Relaxed structures from a DFT study of a Si dangling bond (backed by two Si and one O) near the interface of HfO2 on Si(001)

They can include metastable forms and reference structures, such as a clean host or a free molecule. Learned potentials proposed many of the starting structures, and made any amorphous part.

A periodic cell (H7Hf78O180Si208, net moment 1 μB), relaxed in HSE06:
473
Lattice="10.8885 10.8885 0 -10.8885 10.8885 0 -0.3885 -0.5417 31.6355" pbc="T T T"
O 1.326 9.367 0.236
O 1.339 20.241 0.181
O 1.179 4.126 0.304
O 1.187 15.029 0.304
Si -3.252 8.393 0.399
Si 7.642 8.391 0.396
Si 0.151 10.497 0.417
Si -5.517 10.723 0.447
Si 5.376 10.72 0.442
Si 0.168 21.369 0.405
Si 2.404 3.069 0.555
Si 2.404 13.963 0.556
Si -0.024 5.177 0.66
Si 2.398 8.221 0.7
Si -5.053 15.857 0.735
Si 5.835 15.858 0.736
Si -0.019 16.076 0.662
Si 2.397 19.112 0.709
Si -3.442 14.07 0.769
Si 7.444 14.071 0.766
Si 1.237 1.31 1.687
Si -1.566 9.487 1.705
Si 9.333 9.482 1.699
Si 1.232 12.21 1.69
Si -1.586 4.028 1.942
Si 3.975 4.101 1.932
Si -4.192 6.797 1.9
Si 6.698 6.797 1.897
Si -6.956 9.508 1.89
Si 3.939 9.507 1.879
Si -4.352 12.228 1.869
Si 6.537 12.227 1.865
Si -1.582 14.921 1.941
Si 3.975 14.991 1.936
Si 1.138 6.738 1.966
Si 1.14 17.636 1.977
Si -2.874 10.871 3.13
Si 8.02 10.869 3.122
Si -0.158 2.602 3.154
Si -5.604 8.125 3.237
Si 5.284 8.123 3.231
Si -0.261 8.155 3.2
Si -8.337 10.906 3.188
Si 2.551 10.907 3.179
Si -0.159 13.497 3.159
Si -0.26 19.043 3.209
Si 2.591 5.442 3.274
Si -2.84 5.475 3.303
Si 5.217 13.549 3.295
Si -5.673 13.551 3.296
Si 2.589 16.331 3.279
Si -2.839 16.365 3.303
Si 1.194 4.017 4.529
Si -4.222 9.514 4.534
Si 1.16 9.521 4.514
Si 6.667 9.515 4.527
Si -1.53 12.193 4.549
Si 9.359 12.191 4.547
Si 1.195 14.906 4.536
Si 1.157 20.412 4.523
Si 3.913 6.807 4.624
Si -7.016 12.207 4.637
Si 3.871 12.207 4.634
Si -4.26 14.955 4.577
Si 6.628 14.954 4.577
Si 3.913 17.695 4.628
Si -1.506 6.808 4.657
Si -1.507 17.696 4.661
Si -0.13 5.398 5.926
Si 2.518 8.169 5.919
Si 7.984 8.171 5.95
Si -5.598 10.845 5.923
Si -0.185 10.847 5.925
Si 5.291 10.845 5.918
Si 10.701 10.849 5.929
Si -2.885 13.578 5.909
Si 8.004 13.577 5.907
Si -0.13 16.288 5.931
Si 2.517 19.058 5.923
Si 2.522 2.698 5.958
Si 5.269 5.416 5.954
Si -2.903 8.169 5.951
Si 2.523 13.586 5.96
Si 5.269 16.304 5.956
Si 1.161 1.331 7.289
Si -1.52 4.051 7.263
Si 3.9 4.056 7.311
Si -4.257 6.794 7.29
Si 1.203 6.772 7.3
Si 6.631 6.794 7.288
Si -6.979 9.5 7.273
Si -1.536 9.504 7.314
Si 3.91 9.499 7.269
Si 9.35 9.504 7.315
Si -4.248 12.219 7.285
Si 1.162 12.217 7.288
Si 6.64 12.218 7.283
Si -1.521 14.939 7.265
Si 3.901 14.944 7.313
Si 1.203 17.661 7.304
Si -0.181 2.7 8.645
Si -2.876 5.425 8.609
Si -5.637 8.133 8.643
Si 5.252 8.134 8.641
Si -8.34 10.864 8.617
Si 2.55 10.862 8.615
Si -0.18 13.587 8.645
Si -2.877 16.315 8.609
Si 2.555 5.42 8.683
Si -0.178 8.127 8.657
Si -2.9 10.863 8.672
Si 7.986 10.863 8.672
Si -5.614 13.573 8.653
Si 5.275 13.573 8.653
Si 2.555 16.308 8.685
Si -0.18 19.016 8.659
Si -1.531 1.351 10.008
Si 1.176 4.044 10.025
Si -4.233 4.081 9.966
Si -6.958 6.776 10.034
Si -1.536 6.754 10.013
Si 3.931 6.776 10.032
Si -9.68 9.5 9.98
Si -4.29 9.491 10.011
Si 1.21 9.499 9.979
Si 6.597 9.491 10.011
Si -7.004 12.209 9.998
Si -1.531 12.239 10.009
Si 3.885 12.208 9.998
Si 1.176 14.931 10.025
Si -4.234 14.97 9.966
Si -1.537 17.642 10.014
Si -0.137 -0.011 11.329
Si -2.877 2.75 11.338
Si -2.946 8.087 11.347
Si 7.942 8.087 11.347
Si -0.136 10.876 11.328
Si -2.877 13.638 11.338
Si 2.538 2.672 11.382
Si -5.587 5.393 11.369
Si -0.171 5.408 11.396
Si 5.301 5.394 11.369
Si -8.332 8.15 11.359
Si 2.557 8.15 11.359
Si -5.666 10.851 11.371
Si 5.222 10.851 11.371
Si 2.539 13.56 11.382
Si -0.171 16.296 11.396
Si -1.538 9.488 12.573
Si 9.349 9.489 12.574
Si -4.311 12.313 12.612
Si 6.577 12.313 12.613
Si 3.932 4.025 12.707
Si 1.238 6.766 12.712
Si 3.932 14.913 12.707
Si 1.238 17.654 12.712
Si 1.189 1.32 12.778
Si -1.528 4.058 12.781
Si -4.266 6.728 12.79
Si 6.622 6.728 12.79
Si -7.011 9.485 12.777
Si 3.878 9.484 12.777
Si 1.189 12.208 12.778
Si -1.528 14.946 12.781
Si -2.907 10.928 13.793
Si 7.981 10.928 13.794
Si -0.203 8.144 13.942
Si -0.203 19.033 13.942
Si 2.64 5.404 14.078
Si -5.672 8.081 14.125
Si 5.216 8.081 14.126
Si -5.623 13.58 14.116
Si 5.265 13.58 14.116
Si 2.64 16.292 14.078
Si -0.132 2.722 14.153
Si -2.896 5.37 14.191
Si -8.352 10.856 14.179
Si 2.537 10.856 14.18
Si -0.132 13.61 14.153
Si -2.896 16.259 14.191
Si -4.217 9.592 15.137
Si 6.671 9.592 15.137
Si -1.651 1.316 15.282
Si -1.651 12.204 15.282
Si -1.426 6.768 15.394
Si -9.776 9.416 15.41
Si 1.113 9.416 15.411
Si -1.426 17.657 15.393
Si 1.301 4.09 15.498
Si -6.931 12.191 15.541
Si 3.957 12.191 15.542
Si 1.301 14.978 15.497
Si -4.301 4.024 15.581
Si -6.97 6.714 15.61
Si 3.919 6.714 15.611
Si -4.301 14.912 15.581
Si -2.783 8.347 16.42
Si 8.106 8.347 16.42
Si -0.57 10.596 16.547
Si 10.319 10.596 16.547
Si 1.981 7.611 16.629
Si 1.981 18.499 16.628
Si 0.327 5.862 16.7
Si -5.344 10.875 16.733
Si 5.545 10.874 16.734
Si 0.327 16.75 16.698
Si -3.215 13.179 16.754
Si 7.674 13.179 16.755
Si 2.905 2.961 16.87
Si 2.905 13.849 16.87
Si 5.135 5.199 17.088
Si 5.136 16.087 17.088
O -1.719 9.487 17.188
O 9.17 9.488 17.188
O -3.91 7.66 17.323
O 6.979 7.66 17.323
O -4.26 12 17.294
O 6.629 11.999 17.294
O 4.024 4.014 17.541
O 4.024 14.902 17.541
H -2.518 2.83 17.947
H -2.518 13.719 17.946
O -0.3 0.413 18.01
H 2.187 8.04 18.029
O -5.891 9.906 17.954
O 4.997 9.906 17.955
O -0.299 11.3 18.011
H 2.186 18.928 18.029
O -0.034 5.414 18.207
O -0.033 16.302 18.205
O 2.338 2.313 18.256
O 2.338 13.2 18.256
O -5.165 5.754 18.512
O 5.723 5.754 18.512
Hf -4.913 7.999 19.028
Hf 5.975 7.999 19.028
Hf -1.662 10.228 19.3
Hf 9.226 10.229 19.3
Hf 0.997 1.397 19.448
O -3.168 8.973 19.408
O 7.719 8.975 19.408
Hf 0.997 12.285 19.449
O -9.212 10.3 19.536
O 1.677 10.3 19.537
O -6.979 7.899 19.573
O 3.909 7.899 19.574
Hf -7.207 10.006 19.705
Hf 3.682 10.006 19.706
O -0.314 2.836 19.78
O -0.314 13.724 19.779
O -2.307 6.142 19.858
O -2.806 11.777 19.886
O 8.083 11.778 19.887
O -6.558 11.956 19.944
O 4.332 11.956 19.945
O -2.307 17.032 19.857
Hf -0.772 4.854 19.959
O -4.917 13.901 20.049
Hf -0.772 15.743 19.957
O 5.972 13.901 20.052
Hf -6.946 14.063 20.221
Hf 3.943 14.062 20.223
O -0.78 8.75 20.308
O -0.78 19.639 20.306
O 2.486 4.569 20.49
Hf -4.056 4.953 20.454
O 2.487 15.456 20.489
Hf -4.057 15.842 20.452
O -5.396 9.733 20.617
O 5.492 9.732 20.619
O -2.38 14.661 20.647
O -2.38 3.773 20.65
O -4.369 7.118 20.731
O 6.519 7.118 20.729
O -0.399 0.379 20.768
O -0.399 11.268 20.768
Hf -4.642 11.786 20.781
Hf 6.247 11.784 20.783
O 4.817 5.062 21.057
Hf 3.341 6.623 21.138
O -8.798 12.873 21.054
O 2.09 12.871 21.055
O 4.817 15.95 21.058
Hf 3.341 17.512 21.137
Hf -2.509 7.847 21.169
Hf -2.51 18.736 21.167
Hf -1.675 2.007 21.376
Hf -1.675 12.896 21.373
O 0.343 5.28 21.54
Hf -10.033 9.583 21.472
Hf 0.856 9.583 21.473
O 0.343 16.168 21.538
O 1.521 7.65 21.578
O -7.943 10.078 21.628
O 2.946 10.077 21.629
O 1.52 18.538 21.576
O -3.267 9.891 21.891
O 7.62 9.894 21.891
O -3.568 12.82 22.192
O 7.319 12.819 22.195
O -6.849 13.779 22.246
O 4.038 13.779 22.247
Hf 1.661 3.817 22.283
O -6.464 7.676 22.323
O 4.425 7.676 22.325
Hf 1.66 14.705 22.283
O -1.747 6.362 22.425
O -1.747 17.25 22.423
O -3.986 4.943 22.501
O -3.985 15.833 22.498
O -0.221 2.824 22.554
O -5.646 11.363 22.645
O 5.24 11.362 22.648
O -0.222 13.712 22.553
Hf -7.695 11.759 22.74
Hf 3.192 11.758 22.742
Hf -5.186 9.118 22.756
Hf 5.702 9.118 22.758
O 3.039 5.448 22.934
O -0.695 8.745 22.853
O 3.039 16.337 22.932
O -0.696 19.633 22.851
Hf 0.162 6.773 23
Hf 0.162 17.661 22.997
O -3.47 7.965 23.243
O 7.419 7.966 23.24
Hf -5.872 15.429 23.226
Hf 5.015 15.429 23.227
O -9.802 10.653 23.258
O 1.086 10.654 23.257
O -1.649 11.652 23.396
O 9.242 11.652 23.395
O 2.039 2.264 23.672
Hf -2.266 9.758 23.715
Hf 8.622 9.759 23.714
O 2.037 13.152 23.672
Hf -3.045 6.013 24.024
Hf -3.044 16.902 24.022
Hf 0.214 1.486 24.086
O 0.871 5.053 24.062
Hf -4.111 12.382 24.101
Hf 0.213 12.373 24.086
Hf 6.774 12.381 24.104
O 0.871 15.941 24.059
O 1.638 7.738 24.35
O 1.638 18.627 24.345
O -4.208 10.361 24.426
O 6.681 10.36 24.425
O -4.923 14.134 24.406
O 5.959 14.132 24.41
O -5.144 5.995 24.52
O 5.745 5.996 24.519
O -7.574 10.639 24.49
O 3.311 10.638 24.495
O -0.948 6.656 24.844
O -5.906 8.591 24.759
O 4.982 8.592 24.76
O -0.948 17.543 24.841
Hf 2.618 16.894 24.948
Hf 2.618 6.003 24.951
O 3.673 4.259 25.087
O 3.671 15.149 25.086
O -2.333 4.424 25.226
O -2.333 15.311 25.225
Hf -9.221 9.589 25.26
Hf 1.668 9.587 25.267
O 0.256 2.864 25.543
O 0.257 13.751 25.543
O -5.752 12.223 25.605
O 5.136 12.22 25.609
O -2.019 9.614 25.706
O 8.867 9.615 25.704
Hf -0.363 4.808 25.773
O -3.225 7.049 25.845
O -10.146 11.3 25.789
O 0.738 11.296 25.79
O -2.896 12.405 25.767
O 7.991 12.407 25.767
Hf -0.363 15.695 25.771
O -3.224 17.939 25.842
Hf -6.094 10.273 25.896
Hf 4.791 10.271 25.901
Hf -5.2 7.257 26.106
Hf 5.69 7.257 26.105
Hf -6.491 13.896 26.395
Hf 4.398 13.897 26.392
O -7.22 6.837 26.489
O 3.67 6.836 26.49
O 1.422 16.556 26.548
O 1.423 5.667 26.552
Hf -1.464 7.776 26.572
Hf -1.462 18.665 26.569
O 0.358 8.721 26.737
O 0.355 19.614 26.726
O -7.823 9.498 26.781
O 3.063 9.495 26.789
Hf -3.07 3.288 26.866
O -4.932 4.177 26.909
Hf -3.069 14.175 26.864
O -4.931 15.064 26.909
O -4.654 9.191 27.053
O 6.235 9.19 27.054
O 2.532 2.699 27.345
Hf -2.855 10.754 27.317
Hf 8.033 10.753 27.315
O 2.532 13.585 27.344
Hf 0.503 1.831 27.359
O -1.09 3.393 27.364
Hf 0.502 12.717 27.36
O -1.09 14.28 27.362
O -0.977 5.996 27.515
O -0.977 16.884 27.514
O -1.045 0.499 27.862
O -6.37 11.199 27.948
O -1.045 11.386 27.866
O 4.518 11.196 27.952
O -3.759 12.584 28.034
O 7.129 12.583 28.033
O -4.764 6.729 28.123
Hf 2.355 6.664 28.124
O 6.129 6.727 28.121
Hf 2.351 17.548 28.12
O -1.967 8.906 28.214
O 8.922 8.906 28.211
O -9.437 11.109 28.55
O 1.453 11.105 28.551
O -3.048 4.323 28.745
O 3.696 5.282 28.681
Hf -0.052 9.725 28.693
O -3.046 15.211 28.745
O 3.694 16.167 28.679
Hf -0.053 20.615 28.69
Hf -7.752 9.929 28.796
Hf 3.139 9.929 28.809
O -6.136 13.83 28.777
O 4.752 13.829 28.778
Hf -5.02 4.88 28.893
Hf -5.018 15.768 28.893
Hf -0.771 4.63 29.026
O -9.23 8.459 28.986
O 1.66 8.457 29.009
Hf -0.774 15.517 29.026
O 0.557 2.983 29.085
O 0.554 13.866 29.087
Hf 2.53 3.617 29.164
O 1.228 5.367 29.193
Hf -4.52 8.479 29.183
Hf 6.369 8.477 29.182
O -3.934 10.436 29.186
O 6.955 10.435 29.185
Hf 2.528 14.502 29.162
O 1.225 16.249 29.186
O 4.39 8.444 29.254
O -6.497 8.453 29.257
Hf -5.23 12.045 29.28
Hf 5.661 12.046 29.279
O -3.402 7.374 30.51
O 7.489 7.371 30.506
O -0.652 10.234 30.525
O 10.234 10.239 30.522
O -6.425 10.877 30.668
O 4.46 10.869 30.662
O -5.509 4.846 30.811
O -8.112 13.329 30.76
O 2.776 13.328 30.762
O -5.504 15.731 30.81
O -1.104 5.103 30.92
H -3.617 13.187 30.927
H 7.27 13.19 30.924
O -1.099 15.998 30.92
H 2.66 17.894 31.191
O -4.794 9.031 31.61
O 6.102 9.031 31.604

A periodic cell (H7Hf78O180Si208, charge -1), relaxed in HSE06:
473
Lattice="10.8885 10.8885 0 -10.8885 10.8885 0 -0.3885 -0.5417 31.6355" pbc="T T T"
O 1.338 9.34 0.134
O 1.324 20.232 0.187
O 1.179 4.125 0.308
Si 2.485 8.094 0.322
O 1.187 15.015 0.299
Si -3.243 8.386 0.4
Si 7.606 8.37 0.38
Si 0.19 10.453 0.388
Si -5.521 10.707 0.444
Si 5.294 10.658 0.445
Si 0.16 21.367 0.409
Si 2.404 3.072 0.557
Si 2.402 13.943 0.554
Si 0.014 5.222 0.683
Si -5.055 15.843 0.744
Si 5.829 15.852 0.736
Si -0.017 16.062 0.662
Si 2.387 19.104 0.711
Si -3.446 14.057 0.771
Si 7.438 14.062 0.758
Si 1.232 1.309 1.685
Si -1.542 9.472 1.692
Si 9.306 9.476 1.679
Si 1.241 12.176 1.681
Si 3.825 9.397 1.811
Si 6.504 12.204 1.822
Si -1.58 4.039 1.918
Si 3.969 4.102 1.94
Si -4.191 6.789 1.899
Si 1.225 6.823 1.892
Si 6.682 6.788 1.903
Si -6.962 9.498 1.889
Si -4.353 12.213 1.866
Si -1.582 14.906 1.938
Si 3.97 14.982 1.932
Si 1.134 17.625 1.978
Si -0.168 2.606 3.142
Si -2.865 10.852 3.112
Si 7.995 10.865 3.1
Si -0.153 13.476 3.143
Si 2.569 5.463 3.245
Si -5.605 8.116 3.233
Si -0.233 8.126 3.173
Si 5.25 8.134 3.2
Si -8.343 10.901 3.183
Si 2.565 10.865 3.155
Si -0.277 19.038 3.194
Si -2.839 5.463 3.298
Si -5.676 13.541 3.289
Si 5.212 13.531 3.281
Si 2.585 16.32 3.277
Si -2.842 16.355 3.294
Si 1.195 4.022 4.508
Si -4.219 9.506 4.525
Si 1.153 9.513 4.5
Si 6.648 9.503 4.504
Si -1.53 12.181 4.538
Si 9.346 12.186 4.524
Si 1.19 14.891 4.528
Si 1.147 20.405 4.511
Si -1.497 6.805 4.636
Si 3.909 6.799 4.606
Si -7.019 12.201 4.632
Si 3.862 12.185 4.612
Si -4.263 14.946 4.571
Si 6.623 14.941 4.562
Si 3.91 17.687 4.623
Si -1.513 17.688 4.654
Si 2.514 2.698 5.944
Si -0.132 5.392 5.913
Si 5.262 5.412 5.941
Si -2.899 8.156 5.938
Si 2.514 8.162 5.904
Si 7.972 8.168 5.934
Si -5.598 10.837 5.913
Si -0.185 10.835 5.915
Si 5.287 10.837 5.905
Si 10.689 10.846 5.913
Si -2.885 13.568 5.898
Si 2.525 13.57 5.947
Si 7.999 13.569 5.897
Si -0.133 16.279 5.92
Si 5.267 16.292 5.946
Si 2.511 19.051 5.913
Si -1.522 4.045 7.25
Si 1.155 1.327 7.274
Si 3.897 4.05 7.3
Si -4.259 6.786 7.278
Si 1.202 6.766 7.289
Si 6.626 6.788 7.277
Si -6.983 9.493 7.262
Si -1.54 9.496 7.304
Si 3.905 9.491 7.257
Si 9.342 9.498 7.301
Si -4.25 12.212 7.277
Si 1.159 12.209 7.278
Si 6.635 12.209 7.272
Si -1.524 14.932 7.257
Si 3.896 14.934 7.303
Si 1.199 17.654 7.296
Si -0.185 2.695 8.635
Si -2.878 5.419 8.599
Si -5.639 8.126 8.632
Si -0.18 8.12 8.648
Si 5.248 8.129 8.632
Si -8.345 10.86 8.604
Si 2.548 10.856 8.606
Si -5.618 13.568 8.643
Si -0.181 13.581 8.637
Si 5.272 13.566 8.644
Si -2.88 16.31 8.599
Si -0.184 19.012 8.647
Si 2.552 5.415 8.674
Si -2.903 10.855 8.664
Si 7.983 10.858 8.663
Si 2.553 16.301 8.677
Si -1.534 1.346 10
Si 1.173 4.039 10.016
Si -4.236 4.075 9.958
Si -1.539 6.748 10.004
Si -6.96 6.771 10.026
Si 3.928 6.771 10.024
Si -9.683 9.496 9.97
Si -4.294 9.485 10.003
Si 1.207 9.494 9.971
Si 6.594 9.485 10.003
Si -7.008 12.204 9.989
Si -1.533 12.234 10.001
Si 3.882 12.202 9.99
Si 1.174 14.926 10.019
Si -4.237 14.965 9.958
Si -1.54 17.638 10.005
Si -0.14 -0.015 11.322
Si -2.879 2.746 11.331
Si -2.948 8.082 11.34
Si 7.94 8.084 11.341
Si -0.138 10.871 11.322
Si -2.879 13.634 11.33
Si 2.536 2.668 11.375
Si -5.589 5.389 11.363
Si -0.173 5.404 11.389
Si 5.298 5.39 11.363
Si -8.334 8.147 11.351
Si 2.555 8.146 11.352
Si -5.669 10.847 11.363
Si 5.221 10.847 11.365
Si 2.537 13.555 11.375
Si -0.174 16.293 11.389
Si -1.541 9.484 12.569
Si 9.347 9.485 12.569
Si -4.314 12.31 12.607
Si 6.576 12.309 12.608
Si 3.929 4.022 12.701
Si 1.235 6.762 12.706
Si 3.93 14.91 12.701
Si 1.235 17.652 12.706
Si 1.187 1.317 12.773
Si -1.531 4.054 12.776
Si -4.268 6.724 12.785
Si 6.62 6.725 12.785
Si -7.014 9.481 12.771
Si 3.875 9.481 12.772
Si 1.187 12.204 12.773
Si -1.531 14.943 12.775
Si -2.909 10.924 13.79
Si 7.981 10.925 13.791
Si -0.205 8.141 13.94
Si -0.205 19.031 13.94
Si -0.134 2.719 14.149
Si 2.637 5.402 14.073
Si -5.674 8.079 14.12
Si 5.215 8.079 14.121
Si -5.625 13.578 14.111
Si -0.134 13.607 14.147
Si 5.265 13.578 14.111
Si 2.638 16.291 14.071
Si -2.897 5.368 14.188
Si -8.354 10.853 14.176
Si 2.535 10.852 14.176
Si -2.898 16.257 14.187
Si -4.22 9.59 15.135
Si 6.67 9.59 15.136
Si -1.651 1.313 15.28
Si -1.652 12.201 15.278
Si -1.428 6.766 15.394
Si -9.779 9.415 15.41
Si 1.11 9.414 15.41
Si -1.429 17.656 15.391
Si 1.297 4.089 15.495
Si -6.933 12.19 15.538
Si 3.957 12.189 15.536
Si 1.299 14.977 15.491
Si -4.303 4.023 15.578
Si -6.972 6.711 15.606
Si 3.916 6.712 15.605
Si -4.304 14.913 15.578
Si -2.784 8.347 16.42
Si 8.106 8.348 16.423
Si -0.571 10.594 16.549
Si 1.98 7.608 16.628
Si 10.318 10.596 16.552
Si 1.98 18.497 16.626
Si 0.325 5.859 16.704
Si -5.345 10.875 16.731
Si 5.545 10.874 16.732
Si -3.215 13.179 16.749
Si 0.325 16.748 16.696
Si 7.674 13.179 16.751
Si 2.902 2.961 16.867
Si 2.904 13.848 16.863
Si 5.132 5.2 17.087
Si 5.134 16.087 17.088
O -1.721 9.487 17.189
O 9.169 9.488 17.191
O -3.909 7.662 17.325
O 6.978 7.661 17.325
O -4.26 12 17.289
O 6.63 11.999 17.291
O 4.02 4.015 17.534
O 4.022 14.9 17.535
H -2.518 2.831 17.943
H -2.519 13.719 17.941
O -0.301 0.413 18.015
H 2.192 8.035 18.028
O -5.892 9.91 17.954
O 4.998 9.908 17.954
O -0.301 11.299 18.011
H 2.189 18.922 18.027
O 2.329 2.314 18.249
O -0.033 5.415 18.213
O 2.328 13.197 18.241
O -0.037 16.302 18.203
O -5.17 5.756 18.511
O 5.716 5.757 18.511
Hf -4.911 8.001 19.033
Hf 5.975 8.003 19.031
Hf -1.662 10.23 19.306
Hf 9.224 10.235 19.308
O -3.166 8.974 19.411
O 7.72 8.978 19.407
Hf 0.998 12.291 19.449
Hf 0.999 1.403 19.456
O -9.208 10.307 19.54
O 1.681 10.307 19.54
O -6.976 7.906 19.574
O 3.911 7.909 19.581
Hf -7.203 10.015 19.71
Hf 3.687 10.016 19.712
O -0.313 2.84 19.784
O -0.317 13.728 19.774
O -2.299 6.143 19.87
O -2.806 11.782 19.888
O 8.086 11.788 19.896
O -6.556 11.966 19.943
O 4.339 11.967 19.943
O -2.308 17.034 19.859
Hf -0.762 4.857 19.974
Hf -0.773 15.747 19.96
O -4.917 13.909 20.06
O 5.982 13.907 20.062
Hf -6.947 14.073 20.239
Hf 3.951 14.071 20.232
O -0.779 8.756 20.319
O -0.78 19.646 20.314
O 2.487 4.579 20.501
Hf -4.047 4.955 20.47
O 2.496 15.469 20.487
Hf -4.055 15.847 20.464
O -5.392 9.74 20.619
O 5.499 9.743 20.623
O -2.37 3.778 20.668
O -4.365 7.118 20.732
O 6.52 7.121 20.73
O -2.379 14.666 20.655
O -0.396 0.385 20.773
O -0.398 11.274 20.767
Hf -4.642 11.794 20.785
Hf 6.251 11.795 20.794
O 2.094 12.886 21.048
O 2.094 1.993 21.059
O 4.818 5.072 21.068
O 4.826 15.957 21.065
Hf 3.346 17.52 21.14
Hf 3.344 6.637 21.155
Hf -2.507 7.851 21.18
Hf -2.511 18.744 21.173
Hf -1.669 2.01 21.392
Hf -1.673 12.899 21.378
Hf -10.028 9.593 21.479
Hf 0.86 9.592 21.478
O 0.348 16.179 21.534
O 0.349 5.288 21.557
O 1.524 7.66 21.586
O -7.939 10.084 21.631
O 2.951 10.084 21.63
O 1.527 18.547 21.576
O -3.263 9.895 21.894
O 7.636 9.896 21.89
O -3.566 12.824 22.197
O 7.326 12.821 22.212
O 4.041 13.788 22.249
Hf 1.671 3.833 22.306
O -6.456 7.683 22.326
O 4.436 7.689 22.333
O -6.855 13.795 22.259
Hf 1.665 14.717 22.282
O -1.738 6.373 22.439
O -1.74 17.261 22.425
O -3.977 4.944 22.514
O -0.219 13.726 22.546
O -3.983 15.841 22.508
O -0.212 2.834 22.562
O -5.65 11.374 22.644
O 5.241 11.369 22.651
Hf -7.698 11.765 22.75
Hf -5.182 9.127 22.766
Hf 5.71 9.134 22.77
Hf 3.192 11.763 22.75
O -0.683 8.758 22.87
O 3.043 16.348 22.933
O -0.68 19.645 22.861
O 3.04 5.467 22.951
Hf 0.174 6.783 23.019
Hf 0.169 17.671 22.999
O -3.466 7.971 23.245
O 7.426 7.973 23.242
O 1.096 10.679 23.247
Hf 5.018 15.44 23.235
Hf -5.875 15.451 23.241
O -9.792 10.674 23.256
O -1.639 11.658 23.391
O 9.254 11.66 23.405
O 2.045 2.276 23.686
Hf -2.263 9.768 23.721
Hf 8.632 9.767 23.722
O 2.041 13.17 23.669
Hf -3.031 6.016 24.042
Hf -3.035 16.911 24.03
Hf 0.219 1.502 24.103
O 0.879 5.065 24.085
Hf -4.119 12.392 24.107
Hf 0.216 12.391 24.083
Hf 6.783 12.385 24.127
O 0.876 15.954 24.058
O 1.646 18.639 24.343
O 1.647 7.751 24.356
O -4.211 10.371 24.421
O 6.698 10.366 24.415
O -4.937 14.141 24.411
O 5.933 14.126 24.418
O -5.131 5.998 24.529
O 5.758 6.008 24.528
O -7.568 10.644 24.493
O 3.315 10.656 24.497
O -5.901 8.597 24.763
O 4.99 8.606 24.77
O -0.94 17.556 24.843
O -0.94 6.664 24.858
Hf 2.622 6.028 24.998
Hf 2.623 16.908 24.953
O 3.682 4.284 25.106
O 3.675 15.166 25.089
O -2.325 15.32 25.229
O -2.321 4.432 25.254
Hf -9.216 9.597 25.27
Hf 1.656 9.6 25.278
O 0.266 13.771 25.535
O 0.264 2.878 25.559
O -5.75 12.228 25.615
O 5.155 12.214 25.637
O -2.041 9.624 25.71
O 8.867 9.623 25.713
Hf -0.341 4.831 25.806
O -3.217 7.064 25.846
O -10.138 11.31 25.796
O 0.738 11.322 25.782
O -2.897 12.416 25.761
O 7.998 12.414 25.784
Hf -0.354 15.71 25.775
O -3.211 17.951 25.845
Hf -6.094 10.278 25.905
Hf 4.769 10.274 25.925
Hf -5.19 7.265 26.113
Hf 5.704 7.269 26.116
Hf -6.477 13.909 26.403
Hf 4.416 13.909 26.387
O -7.211 6.848 26.491
O 3.692 6.862 26.52
O 1.441 5.712 26.591
Hf -1.456 7.788 26.585
O 1.43 16.573 26.552
Hf -1.452 18.674 26.578
O 0.33 8.769 26.706
O 0.365 19.623 26.724
O -7.822 9.507 26.786
O 3.038 9.53 26.791
Hf -3.045 3.289 26.901
O -4.912 4.171 26.916
Hf -3.051 14.175 26.871
O -4.906 15.064 26.915
O -4.656 9.192 27.058
O 6.229 9.189 27.067
Hf 8.04 10.744 27.341
Hf -2.857 10.756 27.322
O 2.547 13.594 27.34
Hf 0.517 1.842 27.375
O 2.548 2.704 27.35
O -1.066 3.41 27.389
Hf 0.51 12.732 27.355
O -1.071 14.293 27.359
O -0.976 6.013 27.536
O -0.967 16.895 27.519
O -1.037 0.511 27.87
O -1.052 11.411 27.854
O -6.36 11.194 27.957
O 4.517 11.184 27.972
O -3.754 12.583 28.037
O -4.751 6.726 28.124
O 6.154 6.722 28.125
O 7.135 12.568 28.059
Hf 2.373 17.558 28.13
Hf 2.449 6.708 28.221
O -1.973 8.922 28.22
O 8.948 8.922 28.215
O -9.422 11.117 28.556
O 1.445 11.137 28.551
O 3.749 5.26 28.686
Hf -0.069 9.755 28.71
O 3.71 16.161 28.666
Hf -0.04 20.625 28.697
O -3.045 4.316 28.765
Hf -7.743 9.935 28.813
Hf 3.11 9.953 28.842
O -6.116 13.822 28.776
O 4.766 13.821 28.787
O -3.016 15.203 28.751
Hf -5.007 4.877 28.904
Hf -4.989 15.762 28.904
O -9.227 8.467 28.992
O 1.611 8.506 28.973
Hf -0.757 15.525 29.029
O 0.58 2.982 29.102
Hf -0.721 4.65 29.051
O 4.292 8.352 29.135
O 0.568 13.878 29.085
Hf 2.553 3.62 29.173
O 1.264 5.363 29.181
O -6.507 8.428 29.242
Hf -4.523 8.473 29.191
Hf 6.291 8.466 29.198
O -3.935 10.432 29.192
O 6.939 10.409 29.203
Hf 2.543 14.502 29.163
O 1.245 16.258 29.191
Hf -5.219 12.043 29.29
Hf 5.662 12.034 29.299
O -3.405 7.364 30.507
O 7.451 7.356 30.486
O 10.241 10.249 30.524
O -0.679 10.28 30.527
O 4.402 10.784 30.623
O -6.437 10.851 30.658
O -5.524 4.853 30.814
O -8.099 13.326 30.767
O 2.783 13.317 30.759
O -5.473 15.707 30.815
O -1.074 5.125 30.929
H -3.627 13.177 30.926
H 7.252 13.198 30.907
O -1.089 16.001 30.922
H 2.649 17.89 31.189
O -4.798 9.017 31.601
O 6.036 8.983 31.57
